Relaxed crystal structures

Pd2InTe (P-6m2), relaxed in PBEsol:
{"group": "P-6m2", "cell": {"a": 4.082, "c": 5.586}, "sites": [["Pd", "2g", 0, 0, 0.2519], ["In", "1c", "1/3", "2/3", 0], ["Te", "1f", "2/3", "1/3", 0.5]]}

LaPd2Te2 (Pnma), relaxed in r2SCAN:
{"group": "Pnma", "cell": {"a": 9.691, "b": 4.468, "c": 11.43}, "sites": [["La", "4c", 0.2086, 0.25, 0.1755], ["Pd", "4c", 0.0153, 0.25, 0.4254], ["Pd", "4c", 0.0511, 0.25, 0.9343], ["Te", "4c", 0.0154, 0.25, 0.6928], ["Te", "4c", 0.3026, 0.25, 0.4541]]}

Pd13Te2 (C2/m), relaxed in r2SCAN:
{"group": "C2/m", "cell": {"a": 14.301, "b": 4.155, "c": 8.288, "beta": 105.97}, "sites": [["Pd", "2a", 0, 0, 0], ["Pd", "4i", 0.5937, 0, 0.8764], ["Te", "4i", 0.198, 0, 0.736], ["Pd", "4i", 0.8058, 0, 0.5883], ["Pd", "4i", 0.3997, 0, 0.4585], ["Pd", "4i", -0.0018, 0, 0.3317], ["Pd", "4i", 0.6036, 0, 0.2074], ["Pd", "4i", 0.2018, 0, 0.074]]}
